Relaxed structures: Pcca BiGaO3(001) on P31c Si3N4(10-10)

3 cells of BiGaO3(001) on 2 of Si3N4(10-10), with [100] along [0001]; the film is strained by +3.7% and +0.4% in the plane and −1.8% along its normal. The learned potential PET-MAD placed the film on the substrate, for up to three pairs of terminations. DFT then relaxed up to 6 Å on each side of the interface, with the rest of the substrate held and the rest of the film rigid, and the same atoms of each slab alone.

The interface (24 Bi, 24 Ga, 96 N, 72 O and 72 Si atoms), relaxed in r2SCAN+rVV10:
288
Lattice="5.6136 0 0 0 15.4883 0 0 0 53.76" pbc="T T F"
N 0.843 6.242 6.857
N 0.843 13.987 6.857
N 1.518 1.291 7.04
N 1.518 9.035 7.04
N 2.784 3.973 7.438
N 2.784 11.717 7.438
Si 0.678 0.008 7.547
Si 0.678 7.752 7.547
Si 1.839 5.329 7.739
Si 1.839 13.073 7.739
Si 1.753 2.566 8.049
Si 1.753 10.31 8.049
Si 4.159 3.574 8.707
Si 4.159 11.318 8.707
N 0.137 2.799 8.944
N 0.137 10.543 8.944
N 5.445 0 9.09
N 5.445 7.744 9.09
N 3.015 2.407 9.246
N 3.015 10.151 9.246
N 1.544 5.553 9.413
N 1.544 13.297 9.413
N 4.273 5.07 9.611
N 4.273 12.814 9.611
Si 5.596 6.179 9.867
Si 5.596 13.924 9.867
Si 5.58 1.431 10.135
Si 5.58 9.175 10.135
Si 2.796 5.232 10.53
Si 2.796 12.976 10.53
Si 2.785 2.238 10.896
Si 2.785 9.982 10.896
N 1.443 1.181 11.109
N 1.443 8.926 11.109
N 4.348 1.651 11.396
N 4.348 9.395 11.396
N 2.494 3.848 11.5
N 2.494 11.592 11.5
N 0.181 6.541 11.554
N 2.994 6.516 11.649
N 0.181 14.285 11.554
N 2.994 14.26 11.649
Si 1.587 7.454 12.011
Si 1.587 15.198 12.011
Si 4.447 6.429 12.596
Si 4.447 14.173 12.596
Si 4.447 1.629 13.14
Si 4.447 9.373 13.14
Si 2.806 4.094 13.168
Si 2.806 11.838 13.168
N 4.337 4.9 13.413
N 4.337 12.644 13.413
N 1.644 0 13.718
N 4.45 0 13.718
N 0.218 2.452 13.739
N 3.025 2.452 13.697
N 1.644 7.744 13.718
N 4.45 7.744 13.718
N 0.218 10.196 13.739
N 3.025 10.196 13.697
N 1.53 4.9 14.023
N 1.53 12.644 14.023
Si 1.64 1.629 14.296
Si 5.612 4.094 14.267
Si 1.64 9.373 14.296
Si 5.612 11.838 14.267
Si 1.64 6.429 14.839
Si 1.64 14.173 14.839
Si 4.447 7.431 15.417
Si 4.447 15.175 15.417
N 0.218 6.5 15.831
N 0.218 14.244 15.831
N 3.025 6.536 15.852
N 3.025 14.281 15.852
N 1.53 1.687 16.029
N 5.298 3.872 15.953
N 1.53 9.431 16.029
N 5.298 11.616 15.953
N 4.337 1.158 16.334
N 4.337 8.902 16.334
Si 5.612 2.301 16.604
Si 5.612 10.045 16.604
Si 5.612 5.221 16.988
Si 5.612 12.966 16.988
Si 2.806 1.349 17.154
Si 2.806 9.093 17.154
Si 2.806 6.173 17.538
Si 2.806 13.917 17.538
N 1.53 5.03 17.808
N 1.53 12.774 17.808
N 4.337 5.559 18.114
N 4.337 13.303 18.114
N 2.491 0 18.189
N 2.491 7.744 18.189
N 3.025 2.628 18.312
N 0.218 2.664 18.291
N 0.218 10.409 18.291
N 3.025 10.372 18.312
Si 1.64 3.558 18.725
Si 1.64 11.303 18.725
Si 4.447 2.557 19.303
Si 4.447 10.301 19.303
Si 4.447 5.501 19.846
Si 4.447 13.245 19.846
Si 2.806 0.222 19.875
Si 2.806 7.966 19.875
N 4.337 1.028 20.119
N 4.337 8.772 20.119
N 1.644 3.872 20.424
N 4.45 3.872 20.424
N 0.218 6.324 20.445
N 3.025 6.324 20.404
N 1.644 11.616 20.424
N 4.45 11.616 20.424
N 0.218 14.068 20.445
N 3.025 14.068 20.404
N 1.53 1.028 20.73
N 1.53 8.772 20.73
Si 5.612 0.222 20.974
Si 1.64 5.501 21.003
Si 5.612 7.966 20.974
Si 1.64 13.245 21.003
Si 1.655 2.56 21.526
Si 1.586 10.303 21.551
Si 4.468 3.552 22.12
Si 4.417 11.333 22.121
N 0.245 2.621 22.513
N 3.025 2.68 22.546
N 0.139 10.357 22.541
N 2.97 10.48 22.554
N 1.571 5.555 22.731
N 5.255 7.719 22.663
N 5.347 15.481 22.662
N 1.552 13.277 22.75
N 4.389 4.999 23.046
N 4.363 12.793 23.059
Si 0.04 6.155 23.324
Si 0.043 13.923 23.34
Si 0.069 1.348 23.66
Si 5.473 9.079 23.719
Si 2.868 5.246 23.867
Si 2.846 13.033 23.883
Si 2.793 2.364 24.227
Si 2.712 10.079 24.198
N 1.441 8.943 24.393
N 1.542 1.209 24.587
N 4.38 1.765 24.7
N 2.537 3.909 24.942
N 3.173 6.573 24.907
N 4.155 9.399 24.89
N 3.093 14.361 24.943
N 0.355 6.478 25.005
N 2.578 11.653 24.983
N 0.284 14.307 25.017
Si 1.756 7.473 25.271
Si 1.694 15.197 25.518
Si 4.48 14.285 26
Si 4.579 6.433 26.051
Si 4.341 1.565 26.352
Si 3.43 11.668 26.459
Si 2.936 4.032 26.633
Si 3.728 8.911 26.603
O 2.216 8.137 26.698
N 4.375 12.888 26.936
N 4.258 5.08 27.002
N 4.602 0.12 27.088
N 4.811 7.763 27.094
O 1.789 15.317 27.133
N 3.312 2.471 27.189
N 3.405 10.348 27.457
O 1.846 4.643 27.728
Ga 3.088 0.394 28.398
Ga 3.37 5.432 28.696
Bi 0.454 3.009 28.89
Bi 0.628 8.101 28.864
Bi 0.137 13.42 28.881
Ga 3.308 10.632 29.385
O 2.596 6.855 29.505
O 3.877 14.522 29.488
O 2.248 1.539 29.602
O 2.236 12.12 29.559
O 4.226 4.131 29.691
O 4.483 9.242 29.805
O 4.95 11.823 30.17
O 5.334 6.8 30.379
O 1.788 9.565 30.427
O 5.143 1.7 30.454
O 1.325 4.047 30.536
O 1.062 14.34 30.752
Bi 3.257 2.772 31.079
Bi 3.463 7.905 31.136
Bi 2.996 13.383 31.101
Ga 0.454 10.689 31.278
Ga 0.442 5.433 31.402
Ga 0.369 0.411 31.457
O 1.792 6.231 32.43
O 4.681 10.061 32.444
O 1.754 11.465 32.442
O 1.754 1.104 32.494
O 4.632 4.872 32.472
O 4.571 15.197 32.457
Ga 3.189 0.387 33.465
Ga 3.189 5.55 33.465
Ga 3.189 10.713 33.465
Bi 0.386 2.968 33.789
Bi 0.386 8.131 33.789
Bi 0.386 13.293 33.789
O 4.048 1.782 34.336
O 2.333 4.152 34.334
O 4.048 6.945 34.336
O 2.333 9.315 34.334
O 4.048 12.107 34.336
O 2.333 14.478 34.334
O 1.242 1.781 35.399
O 5.138 4.153 35.401
O 1.242 6.944 35.399
O 5.138 9.315 35.401
O 1.242 12.107 35.399
O 5.138 14.478 35.401
Bi 3.193 2.968 35.947
Bi 3.193 8.131 35.947
Bi 3.193 13.293 35.947
Ga 0.383 0.387 36.27
Ga 0.383 5.549 36.27
Ga 0.383 10.712 36.27
O 4.588 1.104 37.291
O 1.787 4.832 37.297
O 4.588 6.266 37.291
O 1.787 9.995 37.297
O 4.588 11.429 37.291
O 1.787 15.158 37.297
Ga 3.189 0.389 38.321
Ga 3.189 5.552 38.321
Ga 3.189 10.714 38.321
Bi 0.387 2.968 38.639
Bi 0.387 8.131 38.639
Bi 0.387 13.294 38.639
O 2.335 1.796 39.181
O 4.045 4.146 39.183
O 2.335 6.959 39.181
O 4.045 9.309 39.183
O 2.335 12.121 39.181
O 4.045 14.472 39.183
O 5.142 1.794 40.258
O 1.238 4.146 40.256
O 5.142 6.957 40.258
O 1.238 9.309 40.256
O 5.142 12.12 40.258
O 1.238 14.472 40.256
Bi 3.193 2.972 40.8
Bi 3.193 8.135 40.8
Bi 3.193 13.298 40.8
Ga 0.381 0.387 41.119
Ga 0.381 5.55 41.119
Ga 0.381 10.713 41.119
O 1.788 1.128 42.127
O 1.788 6.291 42.127
O 1.788 11.454 42.127
O 4.596 4.859 42.152
O 4.596 10.022 42.152
O 4.596 15.184 42.152
Ga 3.1 0.276 43.141
Ga 3.1 5.439 43.141
Ga 3.1 10.602 43.141
Bi 0.459 2.916 43.523
Bi 0.459 8.079 43.523
Bi 0.459 13.242 43.523
O 2.368 3.884 43.805
O 2.368 9.046 43.805
O 2.368 14.209 43.805
O 4.004 1.463 44.272
O 4.004 6.626 44.272
O 4.004 11.789 44.272
O 1.178 1.5 45.019
O 1.178 6.663 45.019
O 1.178 11.825 45.019
O 5.114 3.937 45.241
O 5.114 9.1 45.241
O 5.114 14.263 45.241
Ga 5.276 0.571 45.554
Ga 5.276 5.734 45.554
Ga 5.276 10.897 45.554
Bi 3.171 2.727 45.877
Bi 3.171 7.89 45.877
Bi 3.171 13.053 45.877
O 4.296 1.275 46.896
O 4.296 6.438 46.896
O 4.296 11.601 46.896

The strained slab of Pcca BiGaO3(001) alone (24 Bi, 24 Ga and 72 O atoms), relaxed in r2SCAN+rVV10:
120
Lattice="5.6136 0 0 0 15.4883 0 0 0 33.6" pbc="T T F"
O 1.476 4.662 7.214
O 1.476 9.825 7.214
O 1.476 14.987 7.214
Bi 0.374 3.188 8.222
Bi 0.374 8.351 8.221
Bi 0.374 13.514 8.222
Ga 2.469 0.185 8.552
Ga 2.469 5.348 8.552
Ga 2.469 10.511 8.552
O 2.306 1.986 8.86
O 2.306 7.149 8.86
O 2.306 12.312 8.859
O 3.991 4.421 9.075
O 3.991 9.584 9.075
O 3.991 14.747 9.075
O 1.21 4.454 9.833
O 1.209 9.617 9.833
O 1.21 14.78 9.834
O 5.176 2.033 10.279
O 5.176 7.196 10.279
O 5.177 12.358 10.279
Bi 3.278 3.005 10.574
Bi 3.278 8.168 10.574
Bi 3.278 13.33 10.574
Ga 0.301 0.484 10.954
Ga 0.301 5.647 10.954
Ga 0.301 10.81 10.954
O 1.8 1.067 11.932
O 1.8 6.23 11.932
O 1.8 11.393 11.932
O 4.596 4.798 11.957
O 4.596 9.961 11.957
O 4.596 15.124 11.957
Ga 3.193 0.374 12.97
Ga 3.193 5.537 12.97
Ga 3.193 10.7 12.97
Bi 0.391 2.955 13.294
Bi 0.391 8.118 13.294
Bi 0.391 13.28 13.294
O 4.053 1.769 13.841
O 2.337 4.139 13.839
O 4.053 6.932 13.841
O 2.337 9.302 13.839
O 4.053 12.094 13.841
O 2.337 14.465 13.839
O 1.246 1.768 14.904
O 5.143 4.14 14.906
O 1.246 6.931 14.904
O 5.143 9.302 14.906
O 1.246 12.094 14.904
O 5.143 14.465 14.906
Bi 3.197 2.955 15.452
Bi 3.197 8.118 15.452
Bi 3.197 13.28 15.452
Ga 0.387 0.374 15.775
Ga 0.387 5.536 15.775
Ga 0.387 10.699 15.775
O 4.593 1.091 16.796
O 1.791 4.819 16.802
O 4.593 6.253 16.796
O 1.791 9.982 16.802
O 4.593 11.416 16.796
O 1.791 15.145 16.802
Ga 3.193 0.376 17.826
Ga 3.193 5.538 17.826
Ga 3.193 10.701 17.826
Bi 0.392 2.955 18.145
Bi 0.392 8.118 18.145
Bi 0.392 13.281 18.145
O 2.34 1.783 18.687
O 4.05 4.133 18.688
O 2.34 6.946 18.687
O 4.05 9.296 18.688
O 2.34 12.108 18.687
O 4.05 14.459 18.688
O 5.146 1.781 19.763
O 1.243 4.133 19.761
O 5.146 6.944 19.763
O 1.243 9.296 19.761
O 5.146 12.107 19.763
O 1.243 14.459 19.761
Bi 3.197 2.959 20.305
Bi 3.197 8.122 20.305
Bi 3.197 13.285 20.305
Ga 0.386 0.374 20.624
Ga 0.386 5.537 20.624
Ga 0.386 10.7 20.624
O 1.792 1.115 21.633
O 1.792 6.278 21.633
O 1.792 11.441 21.633
O 4.601 4.846 21.657
O 4.601 10.009 21.657
O 4.601 15.172 21.657
Ga 3.105 0.263 22.646
Ga 3.105 5.426 22.646
Ga 3.105 10.589 22.646
Bi 0.463 2.903 23.028
Bi 0.463 8.066 23.028
Bi 0.463 13.229 23.028
O 2.372 3.871 23.31
O 2.372 9.033 23.31
O 2.372 14.196 23.31
O 4.008 1.45 23.777
O 4.008 6.613 23.777
O 4.008 11.776 23.777
O 1.183 1.487 24.524
O 1.183 6.65 24.524
O 1.183 11.812 24.524
O 5.118 3.924 24.746
O 5.118 9.087 24.746
O 5.118 14.25 24.746
Ga 5.28 0.558 25.059
Ga 5.28 5.721 25.059
Ga 5.28 10.884 25.059
Bi 3.175 2.714 25.382
Bi 3.175 7.877 25.382
Bi 3.175 13.04 25.382
O 4.3 1.262 26.402
O 4.3 6.425 26.402
O 4.3 11.588 26.402

The interface (24 Bi, 24 Ga, 96 N, 72 O and 72 Si atoms), relaxed in r2SCAN+rVV10:
288
Lattice="5.6136 0 0 0 15.4883 0 0 0 53.76" pbc="T T F"
Si 5.57 0.753 6.988
Si 5.57 8.497 6.988
N 1.598 1.053 7.13
N 1.598 8.797 7.13
N 2.188 3.832 7.265
N 2.188 11.576 7.265
N 4.275 1.631 7.46
N 0.08 6.882 7.479
N 4.275 9.376 7.46
N 0.08 14.626 7.479
Si 2.639 2.337 7.612
Si 2.639 10.081 7.612
N 2.951 6.314 7.836
N 2.951 14.058 7.836
Si 1.681 7.311 8.09
Si 1.681 15.055 8.09
Si 2.659 4.718 8.58
Si 4.455 6.425 8.599
Si 2.659 12.462 8.58
Si 4.455 14.169 8.599
Si 4.406 1.581 9.278
N 4.346 4.861 9.275
Si 4.406 9.325 9.278
N 4.346 12.605 9.275
N 2.893 2.305 9.429
N 2.893 10.049 9.429
N 0.167 2.429 9.767
N 1.585 7.73 9.76
N 4.462 7.704 9.773
N 0.167 10.174 9.767
N 4.462 15.448 9.773
N 1.585 15.474 9.76
N 1.467 4.974 9.893
N 1.467 12.718 9.893
Si 5.582 4.106 10.205
Si 5.582 11.85 10.205
Si 1.6 1.611 10.291
Si 1.6 9.356 10.291
Si 1.617 6.413 10.843
Si 1.617 14.157 10.843
Si 4.442 7.4 11.446
Si 4.442 15.145 11.446
N 3.018 6.502 11.842
N 3.018 14.246 11.842
N 5.298 3.872 11.937
N 0.223 6.506 11.865
N 5.298 11.616 11.937
N 0.223 14.25 11.865
N 1.53 1.687 12.012
N 1.53 9.431 12.012
N 4.337 1.158 12.317
N 4.337 8.902 12.317
Si 5.612 2.301 12.588
Si 5.612 10.045 12.588
Si 5.612 5.221 12.972
Si 5.612 12.966 12.972
Si 2.806 1.349 13.137
Si 2.806 9.093 13.137
Si 2.806 6.173 13.521
Si 2.806 13.917 13.521
N 1.53 5.03 13.792
N 1.53 12.774 13.792
N 4.337 5.559 14.097
N 4.337 13.303 14.097
N 2.491 0 14.172
N 2.491 7.744 14.172
N 3.025 2.628 14.295
N 0.218 2.664 14.274
N 0.218 10.409 14.274
N 3.025 10.372 14.295
Si 1.64 3.558 14.708
Si 1.64 11.303 14.708
Si 4.447 2.557 15.287
Si 4.447 10.301 15.287
Si 4.447 5.501 15.83
Si 4.447 13.245 15.83
Si 2.806 0.222 15.858
Si 2.806 7.966 15.858
N 4.337 1.028 16.103
N 4.337 8.772 16.103
N 1.644 3.872 16.408
N 4.45 3.872 16.408
N 0.218 6.324 16.429
N 3.025 6.324 16.387
N 1.644 11.616 16.408
N 4.45 11.616 16.408
N 0.218 14.068 16.429
N 3.025 14.068 16.387
N 1.53 1.028 16.713
N 1.53 8.772 16.713
Si 5.612 0.222 16.957
Si 1.64 5.501 16.986
Si 5.612 7.966 16.957
Si 1.64 13.245 16.986
Si 1.64 2.557 17.529
Si 1.64 10.301 17.529
Si 4.447 3.558 18.107
Si 4.447 11.303 18.107
N 0.218 2.628 18.521
N 3.025 2.664 18.542
N 0.218 10.372 18.521
N 3.025 10.409 18.542
N 5.298 0 18.643
N 5.298 7.744 18.643
N 1.53 5.559 18.719
N 1.53 13.303 18.719
N 4.337 5.03 19.024
N 4.337 12.774 19.024
Si 5.612 6.173 19.294
Si 5.612 13.917 19.294
Si 5.612 1.349 19.678
Si 5.612 9.093 19.678
Si 2.806 5.221 19.844
Si 2.806 12.966 19.844
Si 2.806 2.301 20.228
Si 2.806 10.045 20.228
N 1.53 1.158 20.498
N 1.53 8.902 20.498
N 4.366 1.745 20.826
N 4.357 9.454 20.801
N 2.501 3.881 20.913
N 2.51 11.629 20.903
N 0.219 6.497 20.975
N 3.033 6.495 20.97
N 0.202 14.255 20.978
N 3.027 14.254 20.965
Si 1.638 7.4 21.389
Si 1.629 15.151 21.377
Si 4.436 6.411 21.978
Si 4.419 14.172 21.996
Si 4.427 9.375 22.53
Si 4.408 1.654 22.56
Si 2.801 4.111 22.622
Si 2.76 11.851 22.627
N 4.316 4.941 22.925
N 4.39 7.728 23.048
N 2.992 10.181 23.032
N 4.243 12.74 22.977
N 1.622 15.478 23.039
N 4.41 0.029 23.063
N 2.967 2.454 23.095
N 1.645 7.692 23.064
N 0.113 10.076 23.379
N 0.068 2.405 23.499
N 1.494 12.598 23.531
Si 1.617 1.584 23.638
N 1.608 4.899 23.586
Si 1.642 9.323 23.568
Si 5.568 4.611 24.133
Si 1.623 14.171 24.196
Si 1.645 6.486 24.311
Si 5.452 12.45 24.274
Si 4.437 7.342 24.721
Si 4.429 15.059 24.734
N 0.074 6.245 24.984
N 0.115 14.059 24.989
Si 5.541 10.021 25.189
Si 5.455 2.17 25.311
N 1.542 9.364 25.296
N 2.886 14.521 25.267
N 1.447 1.497 25.382
N 2.875 6.936 25.447
N 5.236 3.797 25.644
N 4.463 8.793 25.63
N 5.076 11.525 25.647
N 4.293 1.011 25.764
Si 2.629 0.52 26.101
Si 2.823 8.63 26.102
Bi 4.632 5.084 27.297
O 2.354 0.163 27.649
O 2.818 9.218 27.624
O 3.294 3.478 27.732
Bi 3.999 11.239 28.439
Bi 4.003 1.352 28.898
O 0.371 4.594 28.946
Ga 1.705 14.474 28.932
Ga 2.029 3.868 29
O 1.252 7.319 29.003
Ga 1.609 9.041 29.003
O 1.897 12.668 29.083
O 0.226 10.27 29.188
O 2.026 2.111 29.615
O 0.214 15.272 29.603
O 2.914 9.996 30.083
O 3.026 15.183 30.131
O 2.977 4.808 30.267
O 4.611 12.472 30.334
Bi 0.815 6.31 30.749
Bi 0.988 11.654 30.777
O 4.707 2.125 30.863
O 4.577 7.277 30.941
Bi 1.005 1.062 31.174
Ga 3.845 13.931 31.208
Ga 3.785 3.681 31.426
Ga 3.785 8.829 31.353
O 2.154 8.217 32.117
O 2.25 13.405 32.135
O 5.084 14.688 32.336
O 2.342 2.957 32.406
O 5.126 4.496 32.382
O 5.067 9.738 32.375
Ga 0.912 3.714 33.327
Ga 0.912 8.876 33.327
Ga 0.912 14.039 33.327
Bi 3.714 1.133 33.65
Bi 3.714 6.296 33.65
Bi 3.714 11.459 33.65
O 0.052 2.319 34.197
O 1.768 5.111 34.196
O 0.052 7.482 34.197
O 1.768 10.274 34.196
O 0.052 12.645 34.197
O 1.768 15.437 34.196
O 2.859 2.32 35.26
O 4.576 5.111 35.262
O 2.859 7.483 35.26
O 4.576 10.274 35.262
O 2.859 12.645 35.26
O 4.576 15.437 35.262
Bi 0.908 1.133 35.809
Bi 0.908 6.296 35.809
Bi 0.908 11.459 35.809
Ga 3.718 3.714 36.132
Ga 3.718 8.877 36.132
Ga 3.718 14.04 36.132
O 5.126 2.997 37.152
O 2.314 4.432 37.158
O 5.126 8.16 37.152
O 2.314 9.595 37.158
O 5.126 13.323 37.152
O 2.314 14.757 37.158
Ga 0.912 3.712 38.182
Ga 0.912 8.875 38.182
Ga 0.912 14.038 38.182
Bi 3.714 1.133 38.501
Bi 3.714 6.295 38.501
Bi 3.714 11.458 38.501
O 1.765 2.305 39.043
O 0.055 5.117 39.044
O 1.765 7.468 39.043
O 0.055 10.28 39.044
O 1.765 12.631 39.043
O 0.055 15.443 39.044
O 4.572 2.307 40.119
O 2.862 5.118 40.118
O 4.572 7.469 40.119
O 2.862 10.28 40.118
O 4.572 12.632 40.119
O 2.862 15.443 40.118
Bi 0.908 1.129 40.662
Bi 0.908 6.292 40.662
Bi 0.908 11.454 40.662
Ga 3.719 3.714 40.98
Ga 3.719 8.876 40.98
Ga 3.719 14.039 40.98
O 2.313 2.973 41.989
O 5.118 4.405 42.013
O 2.313 8.136 41.989
O 5.118 9.568 42.013
O 2.313 13.299 41.989
O 5.118 14.73 42.013
Ga 1 3.825 43.003
Ga 1 8.987 43.003
Ga 1 14.15 43.003
Bi 3.642 1.185 43.384
Bi 3.642 6.348 43.384
Bi 3.642 11.511 43.384
O 1.733 0.217 43.667
O 1.733 5.38 43.667
O 1.733 10.543 43.667
O 0.097 2.638 44.134
O 0.097 7.801 44.134
O 0.097 12.964 44.134
O 2.922 2.601 44.88
O 2.922 7.764 44.88
O 2.922 12.927 44.88
O 4.6 0.164 45.102
O 4.6 5.326 45.102
O 4.6 10.489 45.102
Ga 4.439 3.53 45.416
Ga 4.439 8.692 45.416
Ga 4.439 13.855 45.416
Bi 0.93 1.374 45.739
Bi 0.93 6.537 45.739
Bi 0.93 11.699 45.739
O 5.418 2.826 46.758
O 5.418 7.988 46.758
O 5.418 13.151 46.758
